Relaxed structures from a DFT study of BMe3 adsorbed on hydroxylated anatase TiO2(001), with 4.7 terminal OH per nm²

They can include metastable forms and reference structures, such as a clean host or a free molecule. Learned potentials proposed many of the starting structures, and made any amorphous part.

A slab (BC3H21O78Ti36), relaxed in r2SCAN+rVV10 with the first 63 atoms held:
139
Lattice="11.3252 0 0 0 11.3252 0 0 0 33" pbc="T T F"
H 8.209 0.358 5
H 1.219 0.565 5.51
H 5.074 3.08 5.616
O 7.602 0.597 5.709
H 11.316 2.146 5.725
O 0.296 0.587 5.818
O 3.492 0.589 5.821
H 3.692 1.567 5.768
H 7.426 2.144 5.76
O 11.254 3.138 5.788
O 4.137 3.077 5.883
O 7.269 3.125 5.881
O 0.017 5.879 6.621
O 3.733 5.895 6.627
O 7.56 5.909 6.598
O 11.28 9.149 6.622
O 3.805 9.166 6.598
O 7.571 9.197 6.658
Ti 11.31 4.165 7.205
Ti 3.755 10.856 7.22
Ti 7.536 10.867 7.233
Ti 3.772 4.221 7.28
Ti 7.527 4.213 7.252
Ti 11.322 10.812 7.269
Ti -0.001 7.499 7.414
Ti 3.772 7.538 7.405
Ti 7.549 7.511 7.417
O 9.453 11.131 7.65
O 5.666 11.151 7.643
O 1.909 3.917 7.657
O 9.411 4.004 7.693
O 5.644 4.198 7.778
O 5.663 7.532 7.775
O 9.434 7.519 7.785
O 1.884 7.566 7.78
O 1.871 10.9 7.752
O 3.765 3.738 9.233
O 7.541 3.722 9.218
O 11.323 3.737 9.187
O 7.551 11.246 9.197
O 11.315 11.25 9.237
O 3.781 11.277 9.204
O 3.774 7.502 9.328
O 7.546 7.479 9.333
O 11.324 7.494 9.337
Ti 1.874 3.714 9.639
Ti 9.431 3.734 9.633
Ti 5.655 11.305 9.639
Ti 9.438 11.298 9.65
Ti 5.659 3.75 9.663
Ti 1.887 7.501 9.727
Ti 5.658 7.518 9.728
Ti 9.437 7.51 9.728
Ti 1.89 11.271 9.658
O 1.877 1.839 10.058
O 5.665 1.846 10.059
O 9.434 1.844 10.06
O 1.883 5.615 10.093
O 5.657 5.631 10.125
O 9.435 5.617 10.103
O 1.894 9.389 10.119
O 5.66 9.404 10.093
O 9.427 9.398 10.096
O 5.648 11.286 11.608
O 9.44 11.295 11.636
O 1.876 3.72 11.671
O 5.668 3.723 11.693
O 9.424 3.724 11.677
O 1.882 7.512 11.673
O 5.659 7.518 11.698
O 9.434 7.509 11.689
O 1.883 11.293 11.654
Ti 1.886 9.412 12.04
Ti 5.657 9.409 12.032
Ti 9.43 9.414 12.03
Ti 5.654 1.831 12.082
Ti 1.888 1.856 12.107
Ti 9.429 1.864 12.095
Ti 1.882 5.607 12.095
Ti 5.668 5.59 12.124
Ti 9.43 5.598 12.124
O 3.769 9.411 12.439
O 7.545 9.407 12.426
O 11.321 9.391 12.434
O 3.766 1.841 12.53
O 7.552 1.811 12.508
O 11.314 1.818 12.549
O 3.778 5.618 12.527
O 11.322 5.588 12.533
O 7.54 5.622 12.573
O 5.669 1.454 13.982
O 1.895 6.011 13.991
O 1.878 9.435 13.997
O 9.435 9.446 13.978
O 5.66 9.465 13.982
O 1.885 1.687 14.079
O 9.411 1.703 14.088
O 5.632 5.788 14.116
O 9.45 5.849 14.066
Ti 7.546 9.404 14.349
Ti 11.318 9.41 14.345
Ti 3.771 9.43 14.359
Ti 3.787 1.417 14.514
Ti 7.542 1.39 14.481
Ti 11.322 1.441 14.515
Ti 0.008 6.074 14.499
Ti 3.772 6.096 14.481
Ti 7.557 6.053 14.56
O 3.798 7.775 15.116
O 7.539 7.773 15.125
O 11.301 7.78 15.105
O 7.58 11.056 15.141
O 11.31 11.108 15.116
O 3.743 11.06 15.165
O 4.043 2.486 15.909
O 7.205 2.504 15.908
O 0.231 5.038 15.918
O 3.424 4.974 15.908
O 11.304 2.497 16.023
H 3.843 3.466 15.973
H 0.086 4.058 16.041
O 7.612 5.053 15.999
H 7.554 4.062 16.056
H 6.27 2.498 16.183
H 2.488 4.982 16.175
H 11.239 2.073 16.89
H 1.319 8.745 17.066
H 9.956 8.74 17.06
H 2.11 10.34 17.21
H 9.165 10.336 17.193
C 1.352 9.676 17.635
C 9.92 9.673 17.626
B 11.296 10.393 17.843
H 0.867 1.093 18.306
H 10.384 1.083 18.327
C 11.294 0.499 18.507
H 1.732 9.414 18.633
H 9.531 9.414 18.622
H 11.306 0.338 19.594

A slab (BC3H21O78Ti36), relaxed in r2SCAN+rVV10 with the first 63 atoms held:
139
Lattice="11.3252 0 0 0 11.3252 0 0 0 33" pbc="T T F"
H 8.209 0.358 5
H 1.219 0.565 5.51
H 5.074 3.08 5.616
O 7.602 0.597 5.709
H 11.316 2.146 5.725
O 0.296 0.587 5.818
O 3.492 0.589 5.821
H 3.692 1.567 5.768
H 7.426 2.144 5.76
O 11.254 3.138 5.788
O 4.137 3.077 5.883
O 7.269 3.125 5.881
O 0.017 5.879 6.621
O 3.733 5.895 6.627
O 7.56 5.909 6.598
O 11.28 9.149 6.622
O 3.805 9.166 6.598
O 7.571 9.197 6.658
Ti 11.31 4.165 7.205
Ti 3.755 10.856 7.22
Ti 7.536 10.867 7.233
Ti 3.772 4.221 7.28
Ti 7.527 4.213 7.252
Ti 11.322 10.812 7.269
Ti -0.001 7.499 7.414
Ti 3.772 7.538 7.405
Ti 7.549 7.511 7.417
O 9.453 11.131 7.65
O 5.666 11.151 7.643
O 1.909 3.917 7.657
O 9.411 4.004 7.693
O 5.644 4.198 7.778
O 5.663 7.532 7.775
O 9.434 7.519 7.785
O 1.884 7.566 7.78
O 1.871 10.9 7.752
O 3.765 3.738 9.233
O 7.541 3.722 9.218
O 11.323 3.737 9.187
O 7.551 11.246 9.197
O 11.315 11.25 9.237
O 3.781 11.277 9.204
O 3.774 7.502 9.328
O 7.546 7.479 9.333
O 11.324 7.494 9.337
Ti 1.874 3.714 9.639
Ti 9.431 3.734 9.633
Ti 5.655 11.305 9.639
Ti 9.438 11.298 9.65
Ti 5.659 3.75 9.663
Ti 1.887 7.501 9.727
Ti 5.658 7.518 9.728
Ti 9.437 7.51 9.728
Ti 1.89 11.271 9.658
O 1.877 1.839 10.058
O 5.665 1.846 10.059
O 9.434 1.844 10.06
O 1.883 5.615 10.093
O 5.657 5.631 10.125
O 9.435 5.617 10.103
O 1.894 9.389 10.119
O 5.66 9.404 10.093
O 9.427 9.398 10.096
O 5.642 11.286 11.601
O 9.44 11.295 11.638
O 1.87 3.721 11.671
O 5.663 3.721 11.693
O 9.433 3.724 11.679
O 1.884 7.512 11.671
O 5.662 7.518 11.701
O 9.426 7.508 11.687
O 1.885 11.294 11.657
Ti 1.885 9.413 12.041
Ti 5.656 9.409 12.032
Ti 9.429 9.414 12.029
Ti 5.649 1.826 12.077
Ti 1.884 1.862 12.106
Ti 9.434 1.866 12.096
Ti 1.88 5.612 12.097
Ti 5.667 5.586 12.125
Ti 9.432 5.601 12.127
O 3.77 9.409 12.439
O 7.543 9.417 12.426
O 11.32 9.384 12.428
O 3.761 1.846 12.534
O 7.55 1.815 12.502
O 11.317 1.81 12.549
O 3.776 5.618 12.528
O 11.321 5.596 12.541
O 7.54 5.613 12.574
O 5.666 1.402 13.965
O 1.895 6.03 13.992
O 1.878 9.427 13.995
O 9.432 9.413 13.975
O 5.66 9.491 13.983
O 1.882 1.717 14.096
O 9.412 1.712 14.091
O 5.63 5.777 14.114
O 9.45 5.871 14.068
Ti 7.544 9.407 14.348
Ti 11.315 9.4 14.344
Ti 3.771 9.435 14.359
Ti 0.003 1.438 14.52
Ti 3.789 1.418 14.513
Ti 7.538 1.388 14.462
Ti 0.009 6.086 14.511
Ti 3.77 6.099 14.481
Ti 7.553 6.052 14.557
O 3.812 7.78 15.115
O 7.508 7.771 15.114
O 11.313 7.788 15.143
O 7.618 11.059 15.143
O 11.296 11.097 15.096
O 3.724 11.064 15.167
O 4.115 2.507 15.882
O 7.152 2.521 15.861
O 0.239 5.017 15.901
O 3.42 4.971 15.902
O 11.281 2.478 16.046
H 3.875 3.478 15.959
H 0.089 4.036 16.026
O 7.615 5.06 16.004
H 6.202 2.533 16.09
H 7.53 4.071 16.051
H 2.486 4.971 16.174
H 10.78 2.147 16.806
H 8.767 8.604 17.173
H 10.262 9.585 17.189
H 8.893 1.452 17.317
C 9.296 9.418 17.672
H 6.421 9.834 17.687
H 6.407 0.273 17.923
B 8.474 10.725 17.928
H 10.319 0.677 18.093
C 9.229 0.772 18.11
C 6.926 10.671 18.175
H 9.543 9.034 18.674
H 8.937 1.275 19.038
H 6.777 10.528 19.255

A slab (BC3H21O78Ti36), relaxed in r2SCAN+rVV10 with the first 63 atoms held:
139
Lattice="11.3252 0 0 0 11.3252 0 0 0 33" pbc="T T F"
H 8.209 0.358 5
H 1.219 0.565 5.51
H 5.074 3.08 5.616
O 7.602 0.597 5.709
H 11.316 2.146 5.725
O 0.296 0.587 5.818
O 3.492 0.589 5.821
H 3.692 1.567 5.768
H 7.426 2.144 5.76
O 11.254 3.138 5.788
O 4.137 3.077 5.883
O 7.269 3.125 5.881
O 0.017 5.879 6.621
O 3.733 5.895 6.627
O 7.56 5.909 6.598
O 11.28 9.149 6.622
O 3.805 9.166 6.598
O 7.571 9.197 6.658
Ti 11.31 4.165 7.205
Ti 3.755 10.856 7.22
Ti 7.536 10.867 7.233
Ti 3.772 4.221 7.28
Ti 7.527 4.213 7.252
Ti 11.322 10.812 7.269
Ti -0.001 7.499 7.414
Ti 3.772 7.538 7.405
Ti 7.549 7.511 7.417
O 9.453 11.131 7.65
O 5.666 11.151 7.643
O 1.909 3.917 7.657
O 9.411 4.004 7.693
O 5.644 4.198 7.778
O 5.663 7.532 7.775
O 9.434 7.519 7.785
O 1.884 7.566 7.78
O 1.871 10.9 7.752
O 3.765 3.738 9.233
O 7.541 3.722 9.218
O 11.323 3.737 9.187
O 7.551 11.246 9.197
O 11.315 11.25 9.237
O 3.781 11.277 9.204
O 3.774 7.502 9.328
O 7.546 7.479 9.333
O 11.324 7.494 9.337
Ti 1.874 3.714 9.639
Ti 9.431 3.734 9.633
Ti 5.655 11.305 9.639
Ti 9.438 11.298 9.65
Ti 5.659 3.75 9.663
Ti 1.887 7.501 9.727
Ti 5.658 7.518 9.728
Ti 9.437 7.51 9.728
Ti 1.89 11.271 9.658
O 1.877 1.839 10.058
O 5.665 1.846 10.059
O 9.434 1.844 10.06
O 1.883 5.615 10.093
O 5.657 5.631 10.125
O 9.435 5.617 10.103
O 1.894 9.389 10.119
O 5.66 9.404 10.093
O 9.427 9.398 10.096
O 1.895 11.293 11.646
O 5.654 11.29 11.616
O 9.422 11.294 11.633
O 1.87 3.719 11.67
O 5.663 3.726 11.694
O 9.439 3.725 11.679
O 1.884 7.506 11.694
O 5.654 7.521 11.691
O 9.436 7.512 11.686
Ti 1.89 9.408 12.036
Ti 5.656 9.412 12.029
Ti 9.421 9.414 12.024
Ti 1.892 1.849 12.099
Ti 5.656 1.84 12.088
Ti 9.425 1.863 12.09
Ti 1.885 5.593 12.114
Ti 5.661 5.599 12.126
Ti 9.432 5.601 12.123
O 3.771 9.423 12.434
O 7.541 9.401 12.426
O 11.319 9.426 12.415
O 3.769 1.842 12.533
O 7.551 1.818 12.508
O 11.314 1.807 12.532
O 0.001 5.619 12.549
O 3.77 5.622 12.541
O 7.546 5.619 12.562
O 5.675 1.51 14.006
O 5.654 9.426 13.985
O 9.433 9.415 13.975
O 1.878 9.462 13.985
O 1.878 1.655 14.062
O 9.415 1.681 14.078
O 1.887 5.827 14.067
O 5.641 5.842 14.084
O 9.452 5.866 14.062
Ti 7.542 9.383 14.349
Ti 11.316 9.435 14.316
Ti 3.77 9.434 14.352
Ti 0.004 1.433 14.49
Ti 3.783 1.421 14.519
Ti 7.549 1.379 14.483
Ti 0 6.086 14.519
Ti 3.776 6.082 14.517
Ti 7.555 6.053 14.548
O 0.032 7.776 15.058
O 3.732 7.763 15.105
O 7.542 7.768 15.141
O 7.566 11.043 15.125
O 11.286 11.095 15.107
O 3.761 11.053 15.158
O 3.942 2.488 15.908
O 0.004 2.569 15.931
O 7.337 2.46 15.964
H 3.867 3.484 16.005
H 7.572 4.028 16.033
H 0.083 4.117 16.012
O 3.731 5.032 16.018
O 7.592 5.021 15.958
O 0.027 5.118 16.076
H 6.476 2.379 16.402
H 10.82 2.405 16.737
H 3.131 5.279 16.745
H 9.341 6.693 17.37
H 10.781 7.72 17.487
H 1.912 6.522 17.617
B 11.222 5.511 17.8
H 9.599 3.921 17.892
C 10.305 6.816 17.875
H 2.021 4.79 18.113
C 1.44 5.719 18.2
H 11.192 3.313 18.445
C 10.531 4.188 18.404
H 10.076 7.013 18.928
H 1.527 6.022 19.248
H 10.25 4.386 19.444
